Relaxed structures: FrCu3S2

One point defect at a time was put into FrCu3S2: S-on-Cu antisite; Cu interstitial; Li interstitial. The perfect cell has 36 atoms. Its lattice was held, and the atoms relaxed.

A neutral S-on-Cu antisite in FrCu3S2 (P-3m1), 36-atom cell, spin-polarized, relaxed in r2SCAN:
{"group": "C2/m", "cell": {"a": 9.261, "b": 16.041, "c": 13.734, "beta": 90.0}, "sites": [["Cu", "2a", 0, 0, 0], ["Cu", "4e", 0.25, 0.25, 0], ["Cu", "4f", 0.25, 0.25, 0.5], ["Cu", "4g", 0, 0.3325, 0], ["Cu", "4h", 0, 0.3387, 0.5], ["Cu", "8j", 0.2423, 0.0827, 0.5062], ["Cu", "8j", 0.25, 0.0836, 0.9989], ["Fr", "4i", 0.0132, 0.5, 0.7559], ["Fr", "8j", 0.0033, 0.1644, 0.7448], ["S", "2c", 0, 0, 0.5], ["S", "4i", 0.166, 0, 0.1087], ["S", "4i", 0.1983, 0, 0.6277], ["S", "8j", 0.166, 0.3326, 0.1103], ["S", "8j", 0.1711, 0.3369, 0.6067]]}

A neutral S-on-Cu antisite in FrCu3S2 (P-3m1), 36-atom cell, spin-polarized, relaxed in PBEsol:
{"group": "C2/m", "cell": {"a": 9.132, "b": 15.816, "c": 13.54, "beta": 90.0}, "sites": [["Cu", "2a", 0, 0, 0], ["Cu", "4e", 0.25, 0.25, 0], ["Cu", "4f", 0.25, 0.25, 0.5], ["Cu", "4g", 0, 0.3326, 0], ["Cu", "4h", 0, 0.3391, 0.5], ["Cu", "8j", 0.2407, 0.0828, 0.5056], ["Cu", "8j", 0.25, 0.0835, 0.999], ["Fr", "4i", 0.0126, 0.5, 0.7554], ["Fr", "8j", 0.0035, 0.1644, 0.7455], ["S", "2c", 0, 0, 0.5], ["S", "4i", 0.1661, 0, 0.1112], ["S", "4i", 0.1974, 0, 0.6295], ["S", "8j", 0.166, 0.3327, 0.1126], ["S", "8j", 0.1711, 0.337, 0.6092]]}

A neutral Cu interstitial in FrCu3S2 (P-3m1), 36-atom cell, spin-polarized, relaxed in r2SCAN:
{"group": "P31m", "cell": {"a": 9.261, "c": 13.734}, "sites": [["Cu", "1a", 0, 0, 0.4199], ["Cu", "3c", 0, 0.1588, 0.2701], ["Cu", "3c", 0, 0.162, 0.7286], ["Cu", "6d", 0.166, 0.5002, 0.2542], ["Cu", "6d", 0.1677, 0.4921, 0.7473], ["Fr", "3c", 0, 0.6516, 0.5018], ["Fr", "3c", 0, 0.6672, 0.0039], ["S", "1a", 0, 0, 0.1507], ["S", "1a", 0, 0, 0.6118], ["S", "2b", "1/3", "2/3", 0.1441], ["S", "2b", "1/3", "2/3", 0.6409], ["S", "3c", 0, 0.3116, 0.8507], ["S", "3c", 0, 0.3418, 0.3668]]}

A neutral Cu interstitial in FrCu3S2 (P-3m1), 36-atom cell, spin-polarized, relaxed in PBEsol (doubtful):
{"group": "P31m", "cell": {"a": 9.132, "c": 13.54}, "sites": [["Cu", "1a", 0, 0, 0.4232], ["Cu", "3c", 0, 0.1597, 0.2693], ["Cu", "3c", 0, 0.1624, 0.7243], ["Cu", "6d", 0.1662, 0.4987, 0.2565], ["Cu", "6d", 0.168, 0.4919, 0.7467], ["Fr", "3c", 0, 0.6504, 0.5019], ["Fr", "3c", 0, 0.6665, 0.0048], ["S", "1a", 0, 0, 0.1484], ["S", "1a", 0, 0, 0.6051], ["S", "2b", "1/3", "2/3", 0.1443], ["S", "2b", "1/3", "2/3", 0.6379], ["S", "3c", 0, 0.308, 0.8511], ["S", "3c", 0, 0.3389, 0.3712]]}

A neutral Li interstitial in FrCu3S2 (P-3m1), 36-atom cell, spin-polarized, relaxed in r2SCAN:
{"group": "P31m", "cell": {"a": 9.261, "c": 13.734}, "sites": [["Cu", "3c", 0, 0.1608, 0.2341], ["Cu", "3c", 0, 0.1621, 0.7305], ["Cu", "6d", 0.1681, 0.4908, 0.7526], ["Cu", "6d", 0.1698, 0.4828, 0.2643], ["Fr", "3c", 0, 0.6287, 0.5063], ["Fr", "3c", 0, 0.649, 0.9999], ["Li", "1a", 0, 0, 0.405], ["S", "1a", 0, 0, 0.119], ["S", "1a", 0, 0, 0.6144], ["S", "2b", "1/3", "2/3", 0.1609], ["S", "2b", "1/3", "2/3", 0.6464], ["S", "3c", 0, 0.2917, 0.3655], ["S", "3c", 0, 0.3074, 0.8549]]}

A neutral Li interstitial in FrCu3S2 (P-3m1), 36-atom cell, spin-polarized, relaxed in PBEsol:
{"group": "P31m", "cell": {"a": 9.132, "c": 13.54}, "sites": [["Cu", "3c", 0, 0.1621, 0.2352], ["Cu", "3c", 0, 0.1631, 0.7312], ["Cu", "6d", 0.1682, 0.4924, 0.7523], ["Cu", "6d", 0.1699, 0.4854, 0.264], ["Fr", "3c", 0, 0.6315, 0.5062], ["Fr", "3c", 0, 0.6505, 0.9995], ["Li", "1a", 0, 0, 0.4059], ["S", "1a", 0, 0, 0.1188], ["S", "1a", 0, 0, 0.6137], ["S", "2b", "1/3", "2/3", 0.1569], ["S", "2b", "1/3", "2/3", 0.6429], ["S", "3c", 0, 0.2949, 0.3678], ["S", "3c", 0, 0.3091, 0.8573]]}
